Relaxed structures from a DFT study of As on Si's site at the 30° Shockley partial in Si (Fd-3m)

They can include metastable forms and reference structures, such as a clean host or a free molecule. Learned potentials proposed many of the starting structures, and made any amorphous part.

The defect in the dipole's cell (AsSi575, net moment 0.7 μB), relaxed in r2SCAN:
576
Lattice="20.5541 -18.8822 0.9265 19.5229 18.8822 -0.7957 0 0 15.3992" pbc="T T T"
Si 11.992 9.027 -0.317
Si 27.566 9.823 -0.267
Si 16.498 5.888 -0.152
Si 25.378 6.672 -0.178
Si 25.36 9.021 -0.187
Si 14.231 9.809 -0.204
Si 14.258 12.177 -0.182
Si 16.55 3.532 -0.085
Si 23.221 3.531 -0.074
Si 23.168 5.883 -0.129
Si 18.723 6.667 -0.126
Si 18.705 9.024 -0.141
Si 20.929 9.807 -0.137
Si 20.939 12.163 -0.107
Si 23.158 12.949 -0.133
Si 16.501 12.952 -0.118
Si 23.194 15.305 -0.066
Si 21.014 2.74 -0.048
Si 16.56 15.311 -0.042
Si 18.802 16.106 -0.019
Si 12.381 -0.412 0.144
Si 18.915 -0.398 0.083
Si 14.553 0.389 0.071
Si 21.119 0.387 0.062
Si 12.425 -2.779 0.269
Si 25.76 -2.747 0.258
Si 28.089 -6.663 0.408
Si 10.289 -6.035 0.436
Si 10.286 -3.726 0.438
Si 30.324 -5.84 0.508
Si 30.332 -3.448 0.455
Si 8.049 -6.727 0.555
Si 5.878 -2.774 0.671
Si 32.6 -2.719 0.83
Si 5.952 -0.393 0.849
Si 3.788 0.409 0.94
Si 39.547 -0.408 1.063
Si 37.355 0.399 1.116
Si 4.066 2.763 1.163
Si 6.335 3.529 1.245
Si 32.816 -0.379 1.287
Si 6.379 5.893 1.321
Si 33.114 3.612 1.435
Si 33.135 5.95 1.479
Si 8.628 6.646 1.52
Si 28.699 6.711 1.604
Si 28.69 9.052 1.627
Si 10.876 9.838 1.581
Si 9.187 -0.625 1.719
Si 10.951 2.693 1.681
Si 30.909 2.87 1.657
Si 13.135 5.878 1.681
Si 26.501 5.898 1.734
Si 15.356 9.03 1.735
Si 24.252 9.8 1.748
Si 24.343 2.745 1.85
Si 13.174 3.516 1.763
Si 26.54 3.546 1.789
Si 19.84 5.881 1.808
Si 15.366 6.668 1.757
Si 22.057 6.665 1.797
Si 22.036 9.017 1.785
Si 17.588 9.809 1.781
Si 24.254 12.148 1.774
Si 17.607 12.168 1.81
Si 19.836 12.953 1.827
Si 24.47 0.392 1.943
Si 17.678 2.744 1.862
Si 19.894 3.526 1.867
Si 19.887 15.31 1.899
Si 22.113 16.107 1.883
Si 15.599 -0.401 2.044
Si 22.267 -0.402 1.979
Si 28.829 -0.382 1.951
Si 11.247 0.367 2.04
Si 17.804 0.391 2.006
Si 17.966 -16.115 2.095
Si 20.192 -15.319 2.078
Si 20.181 -3.536 2.116
Si 15.729 -2.754 2.132
Si 22.398 -2.753 2.122
Si 20.242 -12.962 2.151
Si 15.824 -12.155 2.204
Si 22.472 -12.179 2.169
Si 15.824 -9.807 2.23
Si 22.489 -9.819 2.2
Si 18.041 -9.025 2.194
Si 24.722 -9.042 2.248
Si 18.019 -6.673 2.183
Si 24.71 -6.68 2.227
Si 13.573 -5.906 2.245
Si 20.236 -5.89 2.174
Si 13.53 -3.553 2.195
Si 26.901 -3.531 2.223
Si 11.388 -9.065 2.347
Si 26.942 -5.892 2.305
Si 9.171 -2.885 2.329
Si 29.124 -2.708 2.306
Si 30.888 0.611 2.267
Si 29.201 -9.854 2.405
Si 11.377 -6.726 2.371
Si 31.45 -6.662 2.466
Si 6.943 -5.957 2.499
Si 6.962 -3.619 2.547
Si 33.699 -5.907 2.66
Si 33.746 -3.543 2.737
Si 7.256 0.364 2.699
Si 36.013 -2.774 2.816
Si 2.716 -0.406 2.858
Si 0.525 0.399 2.909
Si 36.289 -0.42 3.036
Si 34.126 0.385 3.13
Si 7.479 2.705 3.153
Si 34.202 2.766 3.307
Si 32.027 6.719 3.422
Si 9.75 3.432 3.538
Si 29.787 3.717 3.543
Si 9.754 5.823 3.479
Si 29.788 6.025 3.541
Si 11.992 9.028 3.534
Si 11.988 6.648 3.579
Si 14.23 9.813 3.649
Si 27.582 9.808 3.581
Si 14.317 2.735 3.729
Si 27.649 2.77 3.712
Si 16.492 5.884 3.698
Si 23.179 5.883 3.719
Si 18.718 6.666 3.725
Si 25.389 6.675 3.668
Si 18.705 9.023 3.708
Si 25.367 9.025 3.661
Si 20.929 9.808 3.712
Si 14.253 12.182 3.673
Si 20.945 12.165 3.74
Si 16.495 12.954 3.738
Si 23.167 12.951 3.714
Si 27.691 0.404 3.842
Si 21.024 2.742 3.8
Si 16.542 3.526 3.767
Si 23.231 3.53 3.773
Si 16.549 15.313 3.815
Si 23.215 15.309 3.779
Si 18.789 16.106 3.838
Si 18.955 -0.396 3.923
Si 25.521 -0.4 3.913
Si 21.159 0.39 3.902
Si 21.278 -16.115 3.995
Si 16.886 -15.312 4.043
Si 23.52 -15.322 4.022
Si 19.06 -2.749 4.031
Si 12.229 -0.429 4.05
Si 14.441 0.386 3.952
Si 16.92 -12.956 4.11
Si 23.578 -12.963 4.097
Si 19.14 -12.171 4.085
Si 19.148 -9.814 4.116
Si 21.372 -9.033 4.121
Si 21.353 -6.677 4.107
Si 16.906 -5.891 4.109
Si 23.579 -5.899 4.136
Si 16.852 -3.539 4.056
Si 23.526 -3.543 4.069
Si 12.418 -2.775 4.126
Si 25.745 -2.746 4.11
Si 25.82 -12.189 4.164
Si 12.51 -9.832 4.244
Si 25.845 -9.822 4.186
Si 14.716 -9.027 4.165
Si 14.696 -6.679 4.158
Si 28.086 -9.042 4.302
Si 28.092 -6.663 4.255
Si 10.246 -5.915 4.293
Si 10.227 -3.554 4.301
Si 30.343 -3.456 4.29
Si 8.047 -6.727 4.405
Si 30.33 -5.843 4.352
Si 5.919 -2.793 4.514
Si 6.131 -0.431 4.637
Si 32.627 -2.736 4.656
Si 3.923 0.391 4.745
Si 30.933 0.609 4.721
Si 32.984 -0.406 5.024
Si 39.494 -0.408 4.955
Si 37.303 0.398 5.017
Si 4.085 2.755 5.003
Si 6.349 3.518 5.079
Si 33.133 3.617 5.249
Si 6.387 5.886 5.162
Si 33.143 5.953 5.322
Si 30.935 2.863 5.369
Si 8.633 6.645 5.365
Si 10.875 9.84 5.431
Si 10.923 2.679 5.547
Si 13.126 5.868 5.534
Si 28.694 6.724 5.502
Si 28.688 9.06 5.503
Si 13.159 3.5 5.618
Si 26.537 3.55 5.635
Si 26.497 5.901 5.591
Si 15.359 6.661 5.608
Si 22.059 6.665 5.642
Si 15.354 9.024 5.583
Si 22.036 9.017 5.632
Si 17.588 9.804 5.63
Si 24.251 9.798 5.597
Si 24.25 12.146 5.628
Si 28.983 -0.36 5.691
Si 17.682 2.745 5.708
Si 24.341 2.747 5.707
Si 19.898 3.528 5.713
Si 19.842 5.882 5.655
Si 17.611 12.164 5.657
Si 19.841 12.952 5.674
Si 19.896 15.309 5.742
Si 22.123 16.107 5.723
Si 15.632 -0.401 5.85
Si 17.827 0.393 5.827
Si 24.445 0.394 5.834
Si 20.186 -15.318 5.934
Si 22.249 -0.402 5.858
Si 17.958 -16.115 5.952
Si 20.239 -12.96 6.004
Si 15.829 -12.152 6.048
Si 22.469 -12.174 6.022
Si 22.489 -9.814 6.05
Si 18.042 -9.024 6.045
Si 18.017 -6.672 6.037
Si 20.234 -5.89 6.026
Si 13.537 -3.556 6.044
Si 20.178 -3.536 5.97
Si 15.734 -2.754 5.974
Si 22.394 -2.754 5.975
Si 11.092 0.348 5.99
Si 15.826 -9.804 6.08
Si 24.724 -9.035 6.099
Si 24.717 -6.672 6.075
Si 13.579 -5.908 6.087
Si 26.916 -3.513 6.066
Si 29.151 -2.691 6.135
Si 11.388 -9.066 6.172
Si 11.381 -6.73 6.173
Si 26.951 -5.881 6.15
Si 29.202 -9.855 6.253
Si 31.445 -6.659 6.318
Si 9.145 -2.874 6.307
Si 6.937 -5.962 6.354
Si 6.945 -3.624 6.425
Si 33.691 -5.901 6.518
Si 33.733 -3.532 6.597
Si 35.995 -2.766 6.674
Si 2.778 -0.406 6.657
Si 0.585 0.399 6.721
Si 7.092 0.393 6.652
Si 36.16 -0.403 6.928
Si 9.143 -0.621 6.963
Si 33.956 0.426 7.028
Si 7.45 2.723 7.023
Si 34.165 2.786 7.157
Si 9.746 5.829 7.333
Si 32.031 6.72 7.267
Si 9.734 3.441 7.395
Si 29.843 3.551 7.367
Si 29.832 5.912 7.381
Si 11.984 6.648 7.43
Si 11.992 9.028 7.382
Si 27.567 9.824 7.433
Si 16.498 5.888 7.547
Si 25.378 6.674 7.518
Si 25.361 9.022 7.512
Si 14.232 9.809 7.496
Si 14.259 12.177 7.517
Si 27.848 0.424 7.63
Si 14.33 2.735 7.575
Si 27.655 2.768 7.554
Si 16.549 3.532 7.614
Si 23.222 3.533 7.623
Si 23.169 5.885 7.57
Si 18.723 6.668 7.574
Si 18.706 9.024 7.559
Si 20.929 9.807 7.562
Si 20.939 12.163 7.592
Si 23.159 12.949 7.567
Si 16.501 12.952 7.582
Si 23.194 15.305 7.634
Si 25.635 -0.396 7.732
Si 21.016 2.741 7.651
Si 16.561 15.311 7.654
Si 18.803 16.106 7.681
Si 21.292 -16.115 7.838
Si 12.381 -0.412 7.843
Si 18.916 -0.398 7.783
Si 14.552 0.389 7.771
Si 21.12 0.388 7.762
Si 16.867 -15.315 7.895
Si 23.533 -15.324 7.862
Si 23.584 -12.964 7.941
Si 19.135 -12.172 7.937
Si 16.844 -3.537 7.908
Si 23.534 -3.535 7.917
Si 19.052 -2.75 7.883
Si 16.913 -12.957 7.961
Si 25.826 -12.195 8.008
Si 19.149 -9.815 7.966
Si 25.847 -9.825 8.033
Si 14.71 -9.031 8.015
Si 21.373 -9.032 7.972
Si 14.686 -6.681 8.01
Si 21.358 -6.674 7.956
Si 16.897 -5.89 7.96
Si 23.585 -5.893 7.985
Si 12.425 -2.779 7.969
Si 25.76 -2.745 7.955
Si 12.496 -9.816 8.093
Si 28.088 -6.662 8.104
Si 10.29 -6.035 8.136
Si 10.286 -3.726 8.137
Si 30.326 -3.448 8.141
Si 28.086 -9.042 8.151
Si 30.323 -5.839 8.205
Si 8.05 -6.727 8.255
Si 5.878 -2.775 8.371
Si 32.598 -2.726 8.523
Si 5.953 -0.394 8.55
Si 3.788 0.409 8.641
Si 39.552 -0.409 8.766
Si 37.362 0.399 8.815
Si 4.066 2.763 8.863
Si 6.335 3.529 8.945
Si 32.832 -0.385 8.963
Si 6.379 5.894 9.021
Si 33.124 3.617 9.122
Si 33.138 5.955 9.174
Si 8.628 6.647 9.22
Si 30.912 2.9 9.341
Si 28.697 6.717 9.303
Si 28.689 9.056 9.33
Si 10.876 9.839 9.281
Si 9.187 -0.625 9.418
Si 10.951 2.693 9.381
Si 13.135 5.878 9.38
Si 26.5 5.902 9.432
Si 15.356 9.03 9.434
Si 24.252 9.8 9.447
Si 24.342 2.748 9.548
Si 13.174 3.516 9.463
Si 26.538 3.551 9.479
Si 19.84 5.882 9.507
Si 15.366 6.668 9.457
Si 22.057 6.666 9.496
Si 22.036 9.018 9.484
Si 17.589 9.809 9.481
Si 24.254 12.148 9.473
Si 17.607 12.168 9.51
Si 19.837 12.953 9.527
Si 28.818 -0.39 9.643
Si 24.475 0.395 9.636
Si 17.678 2.744 9.561
Si 19.894 3.527 9.565
Si 19.888 15.31 9.599
Si 22.113 16.106 9.583
Si 15.599 -0.4 9.744
Si 22.271 -0.4 9.678
Si 11.247 0.367 9.74
Si 17.804 0.392 9.705
Si 17.969 -16.115 9.79
Si 20.194 -15.319 9.777
Si 20.181 -3.535 9.816
Si 15.729 -2.754 9.832
Si 22.399 -2.752 9.822
Si 20.243 -12.961 9.85
Si 15.827 -12.153 9.901
Si 22.473 -12.178 9.869
Si 15.825 -9.805 9.929
Si 22.489 -9.819 9.899
Si 18.042 -9.024 9.893
Si 24.722 -9.041 9.947
Si 18.019 -6.672 9.882
Si 24.711 -6.679 9.926
Si 13.573 -5.905 9.944
Si 20.237 -5.889 9.873
Si 13.53 -3.552 9.895
Si 26.899 -3.53 9.921
Si 30.882 0.626 9.864
Si 11.388 -9.064 10.047
Si 26.943 -5.892 10.004
Si 9.171 -2.885 10.029
Si 29.126 -2.715 10.001
Si 29.201 -9.852 10.104
Si 11.377 -6.726 10.072
Si 31.45 -6.661 10.163
Si 6.943 -5.957 10.199
Si 6.962 -3.619 10.246
Si 33.699 -5.908 10.36
Si 33.747 -3.542 10.432
Si 7.256 0.364 10.399
Si 36.014 -2.777 10.513
Si 2.717 -0.407 10.559
Si 0.526 0.399 10.61
Si 36.289 -0.421 10.733
Si 34.126 0.397 10.814
Si 7.479 2.705 10.853
Si 34.208 2.773 10.997
Si 32.03 6.718 11.118
Si 9.75 3.432 11.238
Si 29.773 3.719 11.226
Si 9.754 5.824 11.178
Si 29.789 6.031 11.241
Si 11.992 9.028 11.233
Si 11.988 6.648 11.279
Si 14.23 9.813 11.348
Si 27.581 9.809 11.283
Si 14.317 2.735 11.429
Si 27.636 2.779 11.409
Si 16.493 5.884 11.398
Si 23.178 5.884 11.418
Si 18.719 6.666 11.424
Si 25.388 6.676 11.367
Si 18.705 9.023 11.408
Si 25.366 9.025 11.362
Si 20.929 9.807 11.412
Si 14.253 12.182 11.372
Si 20.945 12.165 11.44
Si 16.495 12.953 11.438
Si 23.167 12.951 11.414
Si 27.678 0.416 11.524
Si 21.022 2.743 11.498
Si 16.542 3.526 11.466
Si 23.229 3.531 11.471
Si 16.549 15.313 11.515
Si 23.216 15.308 11.479
Si 18.788 16.106 11.538
Si 18.956 -0.396 11.621
Si 25.513 -0.403 11.61
Si 21.16 0.391 11.6
Si 21.278 -16.115 11.695
Si 16.894 -15.31 11.739
Si 23.521 -15.322 11.722
Si 19.059 -2.749 11.731
Si 12.229 -0.429 11.749
Si 14.441 0.386 11.651
Si 16.921 -12.954 11.808
Si 23.578 -12.962 11.797
Si 19.141 -12.17 11.785
Si 19.148 -9.814 11.815
Si 21.373 -9.032 11.821
Si 21.353 -6.676 11.807
Si 16.906 -5.891 11.808
Si 23.58 -5.898 11.836
Si 16.852 -3.539 11.756
Si 23.526 -3.542 11.769
Si 12.418 -2.775 11.826
Si 25.746 -2.746 11.809
Si 25.821 -12.188 11.864
Si 12.51 -9.832 11.943
Si 25.846 -9.82 11.886
Si 14.716 -9.028 11.864
Si 14.695 -6.679 11.857
Si 28.086 -9.041 12.003
Si 28.092 -6.661 11.955
Si 10.246 -5.915 11.993
Si 10.227 -3.553 12.001
Si 30.341 -3.459 11.985
Si 8.047 -6.726 12.107
Si 30.333 -5.847 12.054
Si 5.919 -2.793 12.214
Si 6.132 -0.431 12.337
Si 32.625 -2.746 12.357
Si 3.925 0.391 12.445
As 30.927 0.608 12.402
Si 33.028 -0.418 12.722
Si 39.49 -0.408 12.654
Si 37.296 0.399 12.717
Si 4.085 2.755 12.703
Si 6.349 3.518 12.778
Si 33.152 3.611 12.949
Si 6.387 5.887 12.862
Si 33.138 5.954 13.022
Si 30.934 2.918 13.064
Si 8.633 6.645 13.065
Si 10.875 9.839 13.132
Si 10.923 2.679 13.246
Si 13.126 5.868 13.234
Si 28.693 6.72 13.203
Si 28.688 9.058 13.203
Si 13.159 3.5 13.317
Si 26.529 3.551 13.337
Si 26.494 5.903 13.291
Si 15.36 6.66 13.307
Si 22.058 6.664 13.343
Si 15.355 9.024 13.283
Si 22.035 9.016 13.333
Si 17.588 9.804 13.33
Si 24.251 9.797 13.297
Si 24.25 12.146 13.328
Si 28.9 -0.379 13.397
Si 17.682 2.745 13.408
Si 24.334 2.747 13.406
Si 19.898 3.528 13.413
Si 19.842 5.882 13.355
Si 17.611 12.164 13.357
Si 19.841 12.951 13.373
Si 19.895 15.309 13.442
Si 22.123 16.107 13.423
Si 15.633 -0.401 13.549
Si 17.828 0.393 13.526
Si 24.44 0.394 13.533
Si 20.186 -15.317 13.634
Si 22.245 -0.403 13.556
Si 17.957 -16.115 13.653
Si 20.239 -12.959 13.704
Si 15.829 -12.156 13.748
Si 22.469 -12.173 13.722
Si 22.49 -9.813 13.75
Si 18.041 -9.026 13.745
Si 18.016 -6.673 13.736
Si 20.234 -5.891 13.726
Si 13.537 -3.556 13.743
Si 20.177 -3.537 13.669
Si 15.734 -2.755 13.673
Si 22.394 -2.754 13.676
Si 11.093 0.348 13.69
Si 15.824 -9.807 13.78
Si 24.726 -9.032 13.799
Si 24.719 -6.668 13.776
Si 13.578 -5.908 13.787
Si 26.918 -3.506 13.766
Si 29.166 -2.698 13.841
Si 11.388 -9.067 13.872
Si 11.381 -6.73 13.872
Si 26.956 -5.879 13.853
Si 29.202 -9.855 13.953
Si 31.445 -6.661 14.021
Si 9.145 -2.873 14.007
Si 6.936 -5.96 14.054
Si 6.944 -3.623 14.125
Si 33.69 -5.902 14.217
Si 33.733 -3.533 14.306
Si 35.995 -2.768 14.375
Si 2.777 -0.405 14.355
Si 0.583 0.399 14.419
Si 7.092 0.393 14.352
Si 36.148 -0.402 14.626
Si 9.143 -0.621 14.663
Si 7.45 2.723 14.723
Si 33.939 0.43 14.754
Si 34.164 2.789 14.87
Si 9.746 5.829 15.032
Si 32.03 6.716 14.971
Si 9.734 3.441 15.094
Si 29.841 3.532 15.09
Si 29.833 5.901 15.078
Si 11.985 6.648 15.13
Si 14.331 2.735 15.275
Si 27.645 2.767 15.255
Si 25.619 -0.4 15.433
Si 27.829 0.426 15.358
Si 21.291 -16.115 15.539
Si 16.868 -15.315 15.597
Si 23.532 -15.324 15.562
Si 23.584 -12.964 15.641
Si 19.134 -12.173 15.637
Si 16.843 -3.538 15.608
Si 23.533 -3.537 15.617
Si 19.051 -2.751 15.583
Si 16.911 -12.957 15.663
Si 25.826 -12.194 15.708
Si 19.148 -9.816 15.666
Si 25.848 -9.825 15.733
Si 14.709 -9.033 15.715
Si 21.373 -9.032 15.672
Si 14.685 -6.683 15.71
Si 21.358 -6.675 15.656
Si 16.896 -5.892 15.66
Si 23.585 -5.894 15.685
Si 12.494 -9.819 15.793
Si 28.086 -9.043 15.851
